Relaxed surfaces of GaFe2Co (F-43m)

Miller indices refer to the conventional cell with roughly a = 5.8 Å. A slab's termination, or an adsorbate's site, needn't be the most stable one. Unless it was free, the lattice is the bulk crystal's, which may come from another functional.

A (110) slab (4 Co, 8 Fe and 4 Ga atoms, net moment 25.1 μB), relaxed in RPBE:
16
Lattice="4.0977 0 0 0 5.795 0 0 0 20.2866" pbc="T T F"
Ga 0 5.761 6.827
Fe 2.049 1.41 7.089
Fe 0 2.924 7.092
Co 2.049 4.369 7.202
Co 0 1.439 9.042
Fe 0 4.364 9.035
Fe 2.049 0.025 9.172
Ga 2.049 2.888 9.187
Fe 0 2.922 11.114
Ga 0 5.785 11.099
Co 2.049 4.336 11.245
Fe 2.049 1.467 11.251
Co 0 1.472 13.085
Fe 2.049 0.026 13.195
Fe 0 4.308 13.197
Ga 2.049 2.863 13.459

A (110) slab with C added as an adsorbate (1 C, 8 Co, 16 Fe and 8 Ga atoms, net moment 48.5 μB), relaxed in RPBE with the first 16 atoms held:
33
Lattice="4.0977 5.795 0 -4.0977 5.795 0 0 0 20.2866" pbc="T T F"
Ga 0 5.761 5.577
Ga 0 11.556 5.577
Fe 0 2.924 5.842
Fe -2.049 7.205 5.839
Fe 2.049 7.205 5.839
Fe 0 8.719 5.842
Co -2.049 4.369 5.952
Co 2.049 4.369 5.952
Co 0 1.439 7.792
Fe 0 4.364 7.785
Co 0 7.234 7.792
Fe 0 10.159 7.785
Fe -2.049 5.82 7.922
Fe 2.049 5.82 7.922
Ga -2.049 8.683 7.937
Ga 2.049 8.683 7.937
Fe 0 2.872 9.823
Fe 0 8.757 9.843
Ga 0 11.581 9.836
Ga 0 5.795 9.87
Co -2.034 4.336 10
Co 2.033 4.336 10
Fe -2.042 7.265 10.023
Fe 2.041 7.265 10.023
Co -0.001 1.396 11.845
Fe -0.001 4.066 11.94
Co -0.001 7.458 11.889
Fe -1.975 5.773 11.98
Fe 1.974 5.773 11.98
Fe -0.001 10.195 11.959
Ga -2.039 8.648 12.245
Ga 2.038 8.649 12.245
C -0.001 5.776 12.493

A (110) slab with O added as an adsorbate (8 Co, 16 Fe, 8 Ga and 1 O atoms, net moment 50.3 μB), relaxed in RPBE with the first 16 atoms held:
33
Lattice="4.0977 5.795 0 -4.0977 5.795 0 0 0 20.2866" pbc="T T F"
Ga 0 5.761 5.577
Ga 0 11.556 5.577
Fe 0 2.924 5.842
Fe -2.049 7.205 5.839
Fe 2.049 7.205 5.839
Fe 0 8.719 5.842
Co -2.049 4.369 5.952
Co 2.049 4.369 5.952
Co 0 1.439 7.792
Fe 0 4.364 7.785
Co 0 7.234 7.792
Fe 0 10.159 7.785
Fe -2.049 5.82 7.922
Fe 2.049 5.82 7.922
Ga -2.049 8.683 7.937
Ga 2.049 8.683 7.937
Ga 0 5.789 9.84
Ga 0 11.582 9.847
Fe 0 2.897 9.859
Fe 0 8.726 9.867
Co -2.041 4.353 9.993
Co 2.041 4.353 9.993
Fe -2.041 7.247 10.005
Fe 2.041 7.247 10.005
Co 0 1.435 11.842
Co 0 7.375 11.887
Fe 0 10.153 11.95
Fe 0 4.192 11.987
Fe -2.026 5.803 12.001
Fe 2.026 5.803 12.001
Ga -2.047 8.665 12.171
Ga 2.047 8.665 12.171
O 0 5.793 12.932

A (110) slab (8 Co, 16 Fe and 8 Ga atoms, net moment 50.6 μB), relaxed in RPBE with the first 16 atoms held:
32
Lattice="4.0977 5.795 0 -4.0977 5.795 0 0 0 20.2866" pbc="T T F"
Ga 0 5.761 5.577
Ga 0 11.556 5.577
Fe 0 2.924 5.842
Fe -2.049 7.205 5.839
Fe 2.049 7.205 5.839
Fe 0 8.719 5.842
Co -2.049 4.369 5.952
Co 2.049 4.369 5.952
Co 0 1.439 7.792
Fe 0 4.364 7.785
Co 0 7.234 7.792
Fe 0 10.159 7.785
Fe -2.049 5.82 7.922
Fe 2.049 5.82 7.922
Ga -2.049 8.683 7.937
Ga 2.049 8.683 7.937
Fe 0 2.922 9.861
Ga 0 5.784 9.853
Fe 0 8.717 9.862
Ga 0 11.579 9.85
Co -2.049 4.336 9.996
Co 2.049 4.336 9.996
Fe -2.049 7.263 10.004
Fe 2.049 7.263 10.004
Co 0 1.47 11.835
Co 0 7.269 11.835
Fe 0 4.299 11.948
Fe -2.046 5.821 11.947
Fe 2.046 5.821 11.947
Fe 0 10.102 11.948
Ga -2.048 8.657 12.218
Ga 2.048 8.657 12.218
